Relaxed point defects in InAsS4 (I-4)

Each is one defect in a periodic cell, named by the atoms that it adds and removes. Nearby atoms may have rearranged, and its site needn't be the most stable one. Unless it was free, the lattice is the bulk crystal's, which may come from another functional.

One S vacancy (As8In8S31, charge +2), loosely relaxed in r2SCAN:
47
Lattice="-11.6777 0 0 0 -11.6777 0 -5.8389 -5.8389 9.2984" pbc="T T T"
In -5.943 -5.866 0.109
In -5.979 -11.595 0.156
S -10.51 -7.676 0.903
S -1.344 -4.11 1.004
S -10.147 -1.797 1.02
S -7.276 -4.086 1.18
S -4.504 -1.641 1.183
S -4.62 -7.606 1.284
S -7.421 -9.945 1.351
S -1.176 -10.471 1.649
As -12.365 -8.415 1.608
As -11.593 -2.957 2.175
As -5.844 -2.91 2.328
As -5.98 -8.789 2.506
S -13.166 -7.291 3.205
S -12.77 -13.23 3.357
S -10.438 -4.36 3.364
S -4.607 -4.317 3.431
S -7.054 -13.219 3.514
S -4.745 -10.217 3.588
S -7.072 -7.342 3.727
In -2.855 -2.924 4.516
In -3.005 -8.796 4.642
In -8.8 -2.937 4.575
S -4.186 -12.815 5.656
S -13.075 -10.367 5.703
In -8.005 -8.447 5.732
S -4.285 -6.959 5.727
S -13.124 -4.605 5.73
S -10.197 -12.936 5.826
S -7.49 -4.585 5.906
S -10.138 -7.16 5.954
S -7.26 -10.747 6.051
As -14.444 -11.657 6.824
As -14.535 -5.783 6.883
As -8.852 -11.86 7.119
As -8.945 -5.703 7.058
S -15.791 -16.052 7.997
S -13.336 -13.074 8.031
S -15.603 -10.211 7.991
S -13.38 -7.153 8.1
S -7.593 -7.174 8.096
S -10.047 -16.033 8.305
S -7.46 -13.197 8.27
S -9.957 -10.411 8.263
In -5.761 -11.486 8.97
In -17.32 -5.9 9.163

One S vacancy (As8In8S31, charge -2), loosely relaxed in r2SCAN:
47
Lattice="-11.6777 0 0 0 -11.6777 0 -5.8389 -5.8389 9.2984" pbc="T T T"
In -5.838 -11.641 0.021
In -5.78 -5.859 0.013
In -11.69 -6.02 0.137
S -1.476 -9.787 0.869
S -4.415 -7.611 1.104
S -1.332 -4.064 1.102
S -7.213 -9.964 1.234
S -7.204 -4.164 1.187
S -4.452 -1.705 1.176
S -10.366 -1.503 1.213
S -10.301 -7.604 1.366
As -5.825 -2.927 2.33
As -11.676 -2.844 2.304
As -5.789 -8.731 2.384
As -11.686 -9.036 2.45
S -4.525 -10.186 3.425
S -12.96 -7.432 3.408
S -12.943 -13.179 3.474
S -7.043 -13.21 3.465
S -4.602 -4.305 3.493
S -10.463 -4.234 3.453
S -6.88 -7.434 3.646
In -8.961 -9.171 4.198
In -2.936 -8.715 4.635
In -14.582 -14.602 4.69
In -8.777 -14.542 4.69
S -10.061 -7.022 5.587
S -4.29 -12.87 5.823
S -10.091 -12.737 5.755
S -4.331 -7.015 5.838
S -13.238 -10.376 5.929
S -13.186 -4.613 5.853
S -7.389 -4.517 5.888
S -7.235 -10.395 6.009
As -8.836 -5.872 6.861
As -14.596 -11.67 7.03
As -8.65 -11.595 7.003
As -14.589 -5.841 6.996
S -7.573 -7.25 8.009
S -10.026 -16.14 8.107
S -13.358 -13.069 8.141
S -9.992 -10.259 8.127
S -13.363 -7.223 8.148
S -15.782 -16.148 8.172
S -7.664 -13.098 8.247
S -15.854 -10.379 8.227
In -6.019 -17.443 9.214

One S vacancy (As8In8S31, charge +1, atomic moments summing to 0.7 μB), loosely relaxed in r2SCAN:
47
Lattice="-11.6777 0 0 0 -11.6777 0 -5.8389 -5.8389 9.2984" pbc="T T T"
In -11.531 -0.07 0.031
In -5.973 -11.591 0.215
S -10.641 -7.766 0.924
S -1.358 -4.217 1.028
S -10.2 -1.92 1.018
S -7.2 -4.121 1.126
S -4.518 -7.563 1.201
S -4.472 -1.63 1.226
S -7.374 -9.865 1.356
As -12.627 -8.439 1.568
S -12.707 -10.621 1.899
As -11.621 -3.073 2.208
As -5.817 -2.941 2.322
As -5.907 -8.685 2.457
S -12.771 -13.348 3.416
S -12.943 -7.371 3.446
S -10.409 -4.457 3.37
S -4.598 -4.355 3.435
S -7.06 -13.251 3.471
S -4.708 -10.113 3.572
S -6.955 -7.187 3.653
In -8.849 -2.921 4.546
In -14.549 -2.988 4.584
In -2.949 -8.726 4.665
In -7.976 -8.285 5.626
S -4.213 -12.867 5.674
S -10.226 -12.842 5.674
S -7.325 -10.613 5.714
S -13.126 -10.405 5.734
S -4.306 -6.999 5.846
S -10.129 -7.06 5.901
S -13.168 -4.637 5.852
S -7.502 -4.504 5.938
As -14.489 -11.682 6.845
As -8.827 -11.72 6.894
As -14.577 -5.812 7.013
As -8.933 -5.665 7.08
S -13.341 -13.076 8.046
S -7.554 -13.087 8.016
S -15.694 -10.268 7.987
S -15.808 -16.08 8.147
S -9.96 -10.303 8.076
S -7.576 -7.156 8.062
S -13.394 -7.182 8.219
S -10.048 -16.026 8.351
In -5.766 -11.638 9.027
In -11.679 -11.68 9.267

One S vacancy (As8In8S31, charge -1, atomic moments summing to 0.6 μB), loosely relaxed in r2SCAN:
47
Lattice="-11.6777 0 0 0 -11.6777 0 -5.8389 -5.8389 9.2984" pbc="T T T"
In -5.855 -11.671 0.023
In -5.816 -5.851 0.003
In -11.671 -5.96 0.125
S -1.392 -9.853 1.018
S -4.422 -7.576 1.133
S -1.366 -4.077 1.115
S -7.231 -9.962 1.215
S -7.22 -4.146 1.175
S -4.453 -1.697 1.196
S -10.333 -1.567 1.205
S -10.261 -7.562 1.315
As -5.798 -8.751 2.349
As -11.69 -2.861 2.302
As -5.831 -2.933 2.332
As -11.547 -8.996 2.478
S -12.867 -7.456 3.449
S -12.935 -13.189 3.476
S -7.048 -13.227 3.487
S -4.565 -10.164 3.455
S -10.483 -4.251 3.455
S -4.611 -4.311 3.492
S -6.935 -7.387 3.567
In -8.878 -8.864 4.415
In -14.568 -8.736 4.63
In -14.592 -14.599 4.686
In -8.789 -14.568 4.673
S -10.157 -7.017 5.683
S -4.306 -12.872 5.819
S -10.151 -12.8 5.767
S -7.354 -10.408 5.844
S -4.304 -7.042 5.815
S -13.186 -4.612 5.842
S -7.4 -4.585 5.845
S -13.219 -10.412 5.91
As -8.804 -5.879 6.912
As -14.605 -11.673 7.012
As -8.731 -11.621 6.961
As -14.591 -5.839 6.973
S -7.558 -7.272 8.032
S -15.806 -16.152 8.135
S -9.988 -16.165 8.13
S -13.384 -13.068 8.148
S -9.998 -10.266 8.115
S -13.381 -7.225 8.139
S -7.605 -13.055 8.16
S -15.864 -10.345 8.172
In -5.965 -17.478 9.245

One As vacancy (As7In8S32, charge -5), loosely relaxed in r2SCAN:
47
Lattice="-11.6777 0 0 0 -11.6777 0 -5.8389 -5.8389 9.2984" pbc="T T T"
In -11.588 -10.803 0.814
In -11.505 -6.547 0.898
S -2.05 -9.303 1.123
S -7.15 -10.075 1.156
S -10.045 -8.577 1.153
S -1.213 -4.181 1.165
S -7.163 -4.072 1.176
S -4.561 -7.393 1.266
S -4.334 -1.68 1.286
S -10.341 -1.494 1.279
As -11.631 -2.879 2.329
As -5.969 -8.673 2.363
As -5.774 -2.909 2.378
S -7.379 -7.379 3.333
S -12.37 -6.64 3.419
S -7 -13.208 3.523
S -11.286 -10.8 3.509
S -4.598 -4.35 3.52
S -10.291 -4.224 3.457
S -12.983 -13.335 3.565
S -4.649 -9.865 3.604
In -9.574 -8.887 3.649
In -2.398 -8.544 3.638
In -8.674 -14.593 4.831
S -12.793 -10.323 4.807
S -10.955 -7.165 4.804
In -14.639 -14.657 4.852
S -7.966 -10.069 5.241
S -3.826 -7.297 5.526
S -10.052 -12.963 6.01
S -13.087 -4.549 5.963
S -7.239 -4.476 6.048
S -4.361 -13.062 6.073
As -8.585 -11.472 6.848
As -14.43 -6.003 6.904
As -14.687 -11.574 7.112
As -8.563 -5.993 7.09
S -10.085 -16.185 7.882
S -10.112 -10.167 7.904
S -15.601 -16.357 8.129
S -13.292 -13.048 8.082
S -13.167 -7.347 8.101
S -16.06 -10.85 8.704
S -7.263 -6.588 8.775
In -11.65 -11.596 9.148
S -7.615 -13.554 9.156
In -11.529 -5.864 9.273

One As vacancy (As7In8S32, charge -4, atomic moments summing to 0.7 μB), loosely relaxed in r2SCAN:
47
Lattice="-11.6777 0 0 0 -11.6777 0 -5.8389 -5.8389 9.2984" pbc="T T T"
In -11.621 -10.885 0.619
In -11.446 -6.583 0.878
S -2.016 -9.34 1.071
S -1.114 -4.096 1.087
S -7.142 -10.106 1.171
S -7.176 -4.076 1.19
S -10.093 -8.713 1.269
S -4.535 -7.42 1.299
S -4.327 -1.708 1.267
S -10.319 -1.33 1.433
As -5.96 -8.712 2.369
As -5.767 -2.916 2.377
As -11.636 -2.809 2.351
S -7.346 -7.377 3.329
S -12.349 -6.623 3.365
S -10.287 -4.164 3.428
S -6.955 -13.201 3.542
In -2.487 -8.464 3.532
S -4.592 -4.39 3.484
S -13.03 -13.306 3.588
S -11.441 -10.639 3.588
S -4.638 -9.898 3.609
In -9.492 -8.855 3.756
In -8.661 -14.564 4.823
S -10.942 -7.089 4.768
In -14.653 -3.04 4.83
S -12.775 -10.053 4.94
S -7.952 -10.083 5.301
S -3.835 -7.294 5.517
S -10.087 -12.913 5.92
S -13.072 -4.564 5.953
S -4.348 -13.145 6.115
S -7.241 -4.446 6.06
As -8.64 -11.484 6.888
As -14.425 -6.008 6.884
As -8.592 -5.992 7.01
As -14.618 -11.734 7.137
S -10.093 -16.205 7.869
S -10.191 -10.175 7.886
S -15.625 -16.326 8.053
S -13.206 -7.351 8.119
S -13.28 -13.169 8.213
S -15.996 -10.892 8.677
S -7.316 -6.673 8.691
S -7.577 -13.57 9.145
In -11.662 -11.618 9.199
In -11.524 -5.892 9.265

One In vacancy (As8In7S32, charge -3), loosely relaxed in r2SCAN:
47
Lattice="-11.6777 0 0 0 -11.6777 0 -5.8389 -5.8389 9.2984" pbc="T T T"
In -11.691 -5.844 0.079
S -1.316 -9.824 0.956
S -10.385 -1.722 1.027
S -7.207 -9.944 1.119
S -4.43 -7.501 1.209
S -1.408 -4.19 1.249
S -7.236 -4.145 1.167
S -4.465 -1.691 1.201
S -10.257 -7.428 1.299
As -11.734 -8.801 2.226
As -11.608 -2.845 2.23
As -5.81 -8.785 2.323
As -5.861 -2.906 2.336
S -12.936 -13.203 3.424
S -10.425 -10.169 3.38
S -7.13 -13.239 3.471
S -4.555 -10.146 3.459
S -7.012 -7.431 3.519
S -4.667 -4.287 3.509
S -12.756 -7.405 3.625
S -10.584 -4.292 3.575
In -8.859 -8.745 4.63
In -14.513 -2.965 4.639
In -14.579 -8.679 4.659
In -8.792 -3.025 4.669
S -10.116 -6.91 5.671
S -13.212 -4.745 5.706
S -4.311 -12.975 5.812
S -10.12 -12.86 5.776
S -13.249 -10.502 5.792
S -7.39 -10.404 5.832
S -4.324 -7.079 5.868
S -7.338 -4.574 5.904
As -14.627 -11.715 6.948
As -8.747 -11.664 6.96
As -8.674 -5.922 7.054
As -14.635 -5.793 7.054
S -10.029 -16.138 8.041
S -13.273 -7.271 7.999
S -13.376 -13.083 8.11
S -15.829 -10.327 8.109
S -10.021 -10.289 8.088
S -7.574 -13.057 8.157
S -15.694 -16.241 8.316
S -7.582 -7.177 8.259
In -11.676 -5.852 9.22
In -11.686 -11.689 9.297

One In vacancy (As8In7S32, charge -2, atomic moments summing to 0.6 μB), relaxed in r2SCAN:
47
Lattice="-11.6777 0 0 0 -11.6777 0 -5.8389 -5.8389 9.2984" pbc="T T T"
In -11.688 -5.822 0.044
S -1.251 -9.808 0.939
S -10.39 -1.764 0.985
S -7.218 -9.952 1.122
S -4.438 -7.521 1.192
S -7.245 -4.156 1.172
S -1.43 -4.188 1.23
S -4.469 -1.713 1.173
S -10.238 -7.402 1.283
As -11.678 -8.752 2.241
As -11.652 -2.86 2.227
As -5.816 -8.785 2.319
As -5.87 -2.915 2.327
S -12.922 -13.183 3.417
S -4.549 -10.159 3.437
S -10.443 -10.148 3.4
S -7.133 -13.234 3.459
S -12.822 -7.368 3.544
S -7.017 -7.414 3.505
S -10.579 -4.272 3.542
S -4.654 -4.296 3.49
In -8.818 -8.75 4.637
In -14.528 -2.954 4.606
In -14.586 -8.707 4.656
In -8.79 -3 4.671
S -13.227 -4.744 5.734
S -4.295 -12.985 5.829
S -10.121 -12.872 5.799
S -13.238 -10.494 5.793
S -7.381 -10.412 5.847
S -10.123 -6.988 5.759
S -4.326 -7.081 5.873
S -7.364 -4.61 5.879
As -14.612 -11.715 6.959
As -8.746 -11.667 6.978
As -14.616 -5.853 7.053
As -8.717 -5.884 7.067
S -10.06 -16.109 8.043
S -13.278 -7.302 8.022
S -13.364 -13.09 8.107
S -15.804 -10.31 8.116
S -10.007 -10.287 8.104
S -7.571 -13.065 8.177
S -15.665 -16.245 8.328
S -7.6 -7.105 8.328
In -11.681 -5.853 9.24
In -11.681 -11.686 9.297

One interstitial S atom (As8In8S33, charge -2), loosely relaxed in r2SCAN:
49
Lattice="-11.6777 0 0 0 -11.6777 0 -5.8389 -5.8389 9.2984" pbc="T T T"
In -5.946 -5.668 0.228
S -2.892 -3.858 0.246
S -2.039 -5.53 1.048
S -7.247 -9.87 1.169
S -10.146 -1.343 1.186
S -1.308 -9.898 1.265
S -10.184 -7.65 1.322
S -7.35 -3.923 1.319
S -4.521 -1.364 1.291
S -4.538 -7.366 1.424
As -11.753 -2.809 1.785
As -5.907 -2.664 2.368
As -11.564 -8.819 2.507
As -5.906 -8.729 2.459
S -10.582 -4.224 3.059
S -12.814 -13.091 3.242
S -7.137 -13.035 3.548
S -4.599 -10.125 3.523
S -4.663 -4.052 3.509
S -12.785 -7.394 3.632
S -10.484 -10.246 3.733
S -7.166 -7.492 3.706
In -8.972 -2.905 4.342
In -14.422 -14.414 4.443
In -14.61 -8.698 4.697
In -8.743 -8.987 5.035
S -7.518 -4.667 5.449
S -4.105 -12.738 5.715
S -4.287 -6.881 5.748
S -13.124 -4.497 5.673
S -10.123 -12.997 5.759
S -10.158 -7.116 5.99
S -7.358 -10.677 6.069
S -13.205 -10.213 6.11
As -14.542 -5.643 6.849
As -8.737 -5.733 6.872
As -14.571 -11.596 7.086
As -8.606 -12.243 7.233
S -6.891 -13.735 7.352
S -15.73 -15.886 7.966
S -13.341 -7.028 8.02
S -7.378 -6.976 8.024
S -9.89 -15.995 8.087
S -13.35 -12.982 8.245
S -10.279 -10.051 8.224
S -15.962 -10.47 8.322
In -5.916 -12.274 9.056
In -11.672 -17.313 9.212
In -17.365 -17.277 9.253

One interstitial S atom (As8In8S33, charge -1, atomic moments summing to 0.7 μB), loosely relaxed in r2SCAN:
49
Lattice="-11.6777 0 0 0 -11.6777 0 -5.8389 -5.8389 9.2984" pbc="T T T"
S -2.671 -3.922 0.174
In -5.932 -5.766 0.302
S -7.242 -9.903 1.181
S -1.359 -9.924 1.226
S -2.004 -5.524 1.242
S -7.277 -3.918 1.248
S -10.201 -1.369 1.204
S -4.479 -1.4 1.217
S -10.209 -7.71 1.289
S -4.479 -7.453 1.411
As -11.835 -2.741 1.905
As -5.845 -2.672 2.338
As -5.879 -8.773 2.447
As -11.622 -8.849 2.472
S -10.613 -4.206 3.09
S -12.767 -13.039 3.447
S -7.105 -13.057 3.508
S -4.592 -4.061 3.453
S -4.614 -10.165 3.554
S -12.806 -7.428 3.633
S -7.12 -7.431 3.619
S -10.495 -10.248 3.693
In -8.94 -2.92 4.301
In -14.437 -14.397 4.536
In -14.624 -8.728 4.727
In -8.787 -8.849 4.853
S -7.494 -4.614 5.496
S -10.107 -12.893 5.673
S -13.15 -4.533 5.697
S -4.176 -12.784 5.824
S -4.311 -6.923 5.769
S -7.305 -10.493 5.923
S -10.19 -7.073 5.937
S -13.237 -10.266 6.133
As -14.572 -5.678 6.868
As -8.76 -5.717 6.858
As -8.549 -12.03 6.952
As -14.607 -11.61 7.145
S -7.044 -13.578 7.463
S -15.758 -15.912 7.982
S -7.422 -6.993 7.994
S -9.93 -15.984 8.051
S -13.38 -7.061 8.052
S -13.368 -13.003 8.287
S -10.104 -10.275 8.254
S -15.983 -10.43 8.357
In -17.399 -17.312 9.238
In -11.683 -17.338 9.192
In -5.926 -12.185 9.187

One interstitial As atom (As9In8S32, charge +3), loosely relaxed in r2SCAN:
49
Lattice="-11.6777 0 0 0 -11.6777 0 -5.8389 -5.8389 9.2984" pbc="T T T"
In -11.689 -5.883 0.099
S -7.107 -9.87 0.838
S -4.61 -1.804 0.761
S -1.393 -9.982 1.112
S -1.371 -4.059 1.138
S -10.221 -1.668 1.082
S -10.259 -7.61 1.196
S -4.6 -7.164 1.804
S -7.099 -4.502 1.759
As -5.886 -8.947 2.335
As -11.667 -8.825 2.312
As -11.625 -2.853 2.252
As -5.789 -2.751 2.287
S -4.171 -3.977 3.201
S -7.457 -7.752 3.342
S -12.724 -13.05 3.43
S -10.429 -4.264 3.402
S -6.943 -13.079 3.49
S -10.585 -10.308 3.503
S -4.651 -10.291 3.46
S -12.872 -7.418 3.464
As -5.834 -5.841 3.645
In -8.769 -14.5 4.526
In -2.878 -8.856 4.549
In -14.315 -14.311 4.803
In -9.038 -9.059 4.949
S -4.396 -7.079 5.604
S -7.278 -4.572 5.644
S -10.143 -6.976 5.702
S -13.194 -4.661 5.656
S -10.133 -12.886 5.815
S -4.304 -12.897 5.904
S -13.226 -10.494 5.859
S -7.36 -10.528 5.973
As -8.664 -5.875 6.846
As -14.681 -5.751 6.797
As -8.72 -11.817 7.08
As -14.647 -11.616 7.06
S -15.89 -16.063 7.937
S -9.865 -16.1 7.938
S -13.515 -7.209 7.897
S -7.464 -7.248 7.99
S -13.43 -13.063 8.203
S -15.852 -10.264 8.216
S -9.921 -10.342 8.198
S -7.572 -13.189 8.287
In -11.696 -5.818 8.887
In -11.697 -11.677 9.221
In -5.812 -5.822 9.256

One interstitial As atom (As9In8S32, charge +2, atomic moments summing to 0.7 μB), loosely relaxed in r2SCAN:
49
Lattice="-11.6777 0 0 0 -11.6777 0 -5.8389 -5.8389 9.2984" pbc="T T T"
In -5.722 -5.701 0.009
In -11.675 -5.83 0.111
S -4.667 -1.787 0.775
S -7.388 -10.328 1.058
S -1.374 -9.984 1.105
S -10.219 -1.629 1.088
S -10.26 -7.578 1.192
S -1.349 -4.016 1.176
S -7.119 -4.399 1.694
S -4.402 -6.865 1.874
As -5.802 -9.152 2.046
As -11.643 -8.828 2.298
As -11.595 -2.818 2.29
As -5.802 -2.74 2.341
S -7.306 -7.817 3.12
S -4.146 -3.891 3.243
S -10.4 -4.231 3.432
S -12.672 -13.017 3.495
S -4.703 -10.406 3.486
S -10.512 -10.266 3.487
S -12.889 -7.476 3.466
S -6.939 -13.085 3.589
As -5.738 -5.991 3.55
In -2.903 -8.995 4.441
In -8.761 -14.487 4.635
In -14.319 -14.277 4.807
In -8.882 -8.944 4.809
S -4.445 -7.174 5.48
S -13.244 -4.69 5.606
S -10.13 -6.978 5.659
S -10.13 -12.805 5.834
S -7.38 -4.522 5.841
S -13.193 -10.498 5.878
S -7.302 -10.484 5.911
S -4.239 -12.924 6.068
As -14.747 -5.814 6.687
As -8.789 -5.812 6.912
As -8.706 -11.697 7.053
As -14.548 -11.622 7.152
S -13.622 -7.334 7.73
S -15.962 -16.141 7.836
S -10.123 -16.131 7.98
S -9.875 -10.195 8.142
S -7.614 -7.224 8.066
S -7.579 -13.082 8.28
S -13.262 -13.007 8.288
S -15.764 -10.253 8.291
In -11.903 -5.945 8.887
In -5.86 -5.86 9.214

One interstitial In atom (As8In9S32, charge +3), loosely relaxed in r2SCAN:
49
Lattice="-11.6777 0 0 0 -11.6777 0 -5.8389 -5.8389 9.2984" pbc="T T T"
S -1.426 -4.199 1.049
S -7.137 -9.868 1.086
S -1.404 -9.859 1.093
S -4.419 -7.466 1.056
S -10.39 -1.807 1.12
S -4.433 -1.8 1.135
S -10.267 -7.424 1.243
S -7.256 -4.224 1.205
As -11.661 -8.72 2.253
In -2.914 -5.84 2.329
As -5.857 -2.963 2.26
As -5.797 -8.78 2.374
As -11.721 -2.911 2.401
S -12.998 -13.188 3.431
S -4.523 -10.183 3.405
S -6.955 -13.304 3.542
S -10.566 -10.059 3.536
S -6.946 -7.358 3.516
S -10.566 -4.337 3.537
S -12.969 -7.356 3.594
S -4.563 -4.352 3.594
In -8.719 -8.735 4.653
In -8.802 -2.94 4.67
In -14.536 -14.531 4.857
In -14.683 -8.84 4.853
S -4.365 -12.851 5.832
S -10.177 -12.848 5.769
S -13.168 -10.514 5.828
S -7.344 -10.485 5.78
S -10.122 -7.031 5.783
S -4.331 -6.983 5.799
S -13.176 -4.667 5.833
S -7.374 -4.584 5.85
As -8.754 -11.676 6.917
As -14.598 -11.685 6.974
As -14.59 -5.842 7.026
As -8.752 -5.834 6.972
S -9.981 -16.15 8.137
S -13.416 -13.121 8.104
S -7.588 -13.098 8.109
S -9.906 -10.26 8.135
S -15.757 -10.243 8.124
S -7.533 -7.226 8.109
S -15.776 -16.112 8.174
S -13.413 -7.27 8.158
In -5.77 -11.747 9.088
In -11.748 -11.603 9.084
In -5.865 -17.489 9.275
In -11.661 -5.89 9.276

One interstitial In atom (As8In9S32, charge +1), loosely relaxed in r2SCAN:
49
Lattice="-11.6777 0 0 0 -11.6777 0 -5.8389 -5.8389 9.2984" pbc="T T T"
In -2.996 -2.697 0.037
In -11.584 -11.627 0.071
In -6.14 -6.011 0.249
S -7.135 -9.963 1.13
S -10.34 -1.824 1.13
S -1.415 -10.062 1.237
S -10.283 -7.571 1.196
S -4.449 -7.571 1.192
S -1.395 -4.268 1.3
S -3.837 -0.868 1.323
S -7.592 -4.563 1.51
As -6.013 -3.02 1.966
As -11.688 -8.791 2.34
As -5.791 -8.808 2.379
As -11.696 -2.869 2.445
S -7.112 -13.196 3.222
S -4.757 -4.309 3.369
S -12.978 -13.201 3.508
S -10.451 -10.203 3.457
S -12.886 -7.4 3.498
S -7.004 -7.417 3.533
S -4.626 -10.18 3.589
S -10.559 -4.255 3.632
In -8.666 -14.51 4.524
In -8.756 -8.791 4.577
In -3.095 -3.005 4.587
In -14.563 -8.791 4.707
S -7.298 -4.683 5.539
S -4.373 -12.889 5.769
S -10.123 -12.823 5.803
S -13.197 -10.535 5.839
S -10.135 -7.122 5.847
S -13.237 -4.605 5.778
S -7.396 -10.34 6.044
S -4.224 -7.152 6.008
As -8.738 -5.732 6.757
As -14.617 -11.757 6.94
As -8.796 -11.653 7.013
As -14.491 -5.856 7.032
S -9.875 -15.955 7.837
S -7.28 -7.158 7.808
S -13.434 -13.204 8.049
S -15.826 -10.319 8.069
S -15.705 -16.139 8.206
S -10.256 -10.302 8.157
S -13.158 -7.17 8.17
S -7.694 -13.015 8.283
In -11.445 -17.365 9.236
In -17.443 -11.757 9.208

One interstitial In atom (As8In9S32, charge +2, atomic moments summing to 0.7 μB), relaxed in r2SCAN:
49
Lattice="-11.6777 0 0 0 -11.6777 0 -5.8389 -5.8389 9.2984" pbc="T T T"
S -4.718 -7.68 1.028
S -1.133 -4.012 1.013
S -1.309 -9.879 1.095
S -4.519 -1.783 1.128
S -7.373 -10.156 1.247
S -7.366 -4.165 1.233
S -10.148 -1.521 1.244
S -10.145 -7.485 1.272
In -2.927 -5.835 1.749
As -11.602 -8.728 2.293
As -5.906 -2.956 2.297
As -5.992 -8.939 2.388
As -11.528 -2.751 2.371
S -12.912 -13.119 3.405
S -4.621 -10.253 3.434
S -12.949 -7.338 3.434
S -4.574 -4.358 3.448
S -10.452 -4.209 3.548
S -6.973 -13.266 3.591
S -10.53 -10.104 3.573
S -7.056 -7.477 3.576
In -14.54 -14.546 4.643
In -2.984 -8.802 4.64
In -8.74 -14.576 4.791
In -8.792 -8.782 4.798
S -4.343 -12.839 5.683
S -13.167 -10.465 5.718
S -4.32 -6.997 5.691
S -13.17 -4.618 5.735
S -10.167 -7.054 5.914
S -7.369 -4.621 5.921
S -10.147 -12.881 5.978
S -7.386 -10.468 6.003
As -14.593 -11.668 6.833
As -14.585 -5.825 6.88
As -8.758 -11.692 7.138
As -8.759 -5.848 7.055
S -15.795 -16.094 8.006
S -13.464 -13.126 7.978
S -15.739 -10.232 7.997
S -13.403 -7.253 8.007
S -9.971 -16.15 8.228
S -7.517 -7.234 8.183
S -7.54 -13.048 8.387
S -9.96 -10.356 8.42
In -17.274 -11.696 9.213
In -11.935 -11.684 9.226
In -17.455 -5.801 9.237
In -11.742 -5.884 9.257

S in place of one In atom (As8In7S33, charge +3), relaxed in r2SCAN:
48
Lattice="-11.6777 0 0 0 -11.6777 0 -5.8389 -5.8389 9.2984" pbc="T T T"
In -5.818 -11.688 0.023
S -10.537 -1.7 0.822
S -7.296 -10.012 1.118
S -4.501 -7.639 1.105
S -4.392 -1.709 1.124
S -10.11 -7.364 1.231
S -1.494 -4.235 1.22
S -7.191 -4.119 1.159
S -1.509 -9.42 1.492
As -5.907 -8.806 2.285
As -11.829 -2.964 2.298
As -5.78 -2.919 2.287
As -11.352 -8.623 2.39
S -1.766 -7.724 2.775
S -10.217 -4.147 3.08
S -4.753 -10.255 3.446
S -4.57 -4.327 3.437
S -6.932 -13.171 3.465
S -7.035 -7.357 3.459
S -12.844 -13.227 3.554
S -10.482 -10.032 3.712
In -8.704 -14.489 4.597
In -3.023 -14.546 4.676
In -3.124 -8.922 4.734
In -8.547 -8.766 4.791
S -4.295 -6.923 5.635
S -7.363 -4.644 5.69
S -10.143 -12.886 5.801
S -4.34 -12.757 5.779
S -13.195 -10.395 5.85
S -7.259 -10.572 5.86
S -9.982 -7.25 6.175
S -13.387 -4.342 6.275
As -8.727 -11.722 6.989
As -14.587 -11.647 6.989
As -14.598 -5.959 6.994
As -8.687 -5.732 6.991
S -7.182 -7.194 8.02
S -13.394 -13.042 8.132
S -9.916 -10.314 8.128
S -15.794 -10.234 8.135
S -13.367 -7.298 8.114
S -7.523 -13.121 8.154
S -16.189 -16.514 8.349
S -9.815 -16.112 8.268
In -5.845 -11.638 9.212
S -5.902 -6.073 9.244
In -11.657 -11.657 9.28

S in place of one In atom (As8In7S33, charge +1), loosely relaxed in r2SCAN:
48
Lattice="-11.6777 0 0 0 -11.6777 0 -5.8389 -5.8389 9.2984" pbc="T T T"
In -5.826 -11.681 0.047
S -11.758 -0.364 0.185
S -10.468 -1.914 0.807
S -1.378 -9.448 0.988
S -7.227 -9.952 1.145
S -4.446 -7.515 1.098
S -7.187 -4.129 1.118
S -1.466 -4.297 1.197
S -4.396 -1.704 1.163
S -10.175 -7.33 1.296
As -5.825 -8.709 2.272
As -11.67 -8.559 2.305
As -11.785 -3.089 2.316
As -5.789 -2.951 2.28
S -10.267 -4.294 3.258
S -10.515 -10.062 3.426
S -4.595 -10.094 3.413
S -4.579 -4.37 3.417
S -12.823 -13.319 3.534
S -6.977 -13.225 3.451
S -7.028 -7.338 3.457
S -12.749 -7.229 3.701
In -2.848 -8.716 4.532
In -8.722 -14.546 4.642
In -8.727 -8.788 4.553
In -3.021 -14.608 4.675
S -10.147 -12.87 5.747
S -4.352 -12.794 5.705
S -7.337 -10.473 5.758
S -13.2 -10.425 5.785
S -4.342 -7.066 5.781
S -7.308 -4.61 5.788
S -9.989 -7.163 6.048
S -13.531 -4.369 6.397
As -8.739 -11.659 6.909
As -14.613 -11.633 6.901
As -8.658 -5.774 7.009
As -14.739 -6.001 7.13
S -15.87 -10.273 8.038
S -9.985 -10.264 8.018
S -7.623 -13.078 8.137
S -13.429 -13.024 8.079
S -7.235 -7.224 8.118
S -9.857 -16.145 8.229
S -13.401 -7.296 8.214
S -16.295 -16.556 8.569
In -5.813 -11.755 9.215
In -11.665 -11.666 9.196

As in place of one S atom (As9In8S31, charge -1), loosely relaxed in r2SCAN:
48
Lattice="-11.6777 0 0 0 -11.6777 0 -5.8389 -5.8389 9.2984" pbc="T T T"
In -5.921 -5.899 0.012
In -5.839 -11.695 0.093
S -1.427 -9.904 0.924
S -10.213 -7.63 0.971
S -4.527 -7.58 1.231
S -7.206 -4.119 1.231
S -1.416 -4.12 1.153
S -10.35 -1.656 1.212
S -4.423 -1.699 1.262
S -7.245 -10.072 1.357
As -11.704 -8.696 2.125
As -11.733 -2.922 2.33
As -5.811 -2.936 2.398
As -5.849 -8.792 2.452
S -12.977 -7.17 2.995
S -12.921 -13.239 3.547
S -7.051 -13.212 3.516
S -10.469 -4.303 3.453
As -10.763 -10.365 3.646
S -4.522 -10.132 3.556
S -7.089 -7.438 3.608
S -4.606 -4.317 3.56
In -14.274 -8.731 4.395
In -8.792 -14.578 4.634
In -8.863 -8.84 4.716
In -14.651 -14.552 4.817
S -12.43 -10.217 5.166
S -10.139 -12.788 5.757
S -4.091 -7.267 5.784
S -10.214 -7.017 5.814
S -13.192 -4.658 5.815
S -7.429 -4.578 5.871
S -4.359 -12.92 5.985
S -7.352 -10.389 6.01
As -14.571 -11.471 6.884
As -8.765 -11.65 7.044
As -14.524 -5.935 6.959
As -8.835 -5.826 6.972
S -15.818 -16.238 8.039
S -7.61 -7.252 8.069
S -10.029 -16.124 8.172
S -7.65 -13.088 8.219
S -13.488 -12.994 8.154
S -10.033 -10.311 8.196
S -15.908 -10.245 8.178
S -13.325 -7.275 8.189
In -5.899 -5.876 9.227
In -5.83 -11.697 9.255
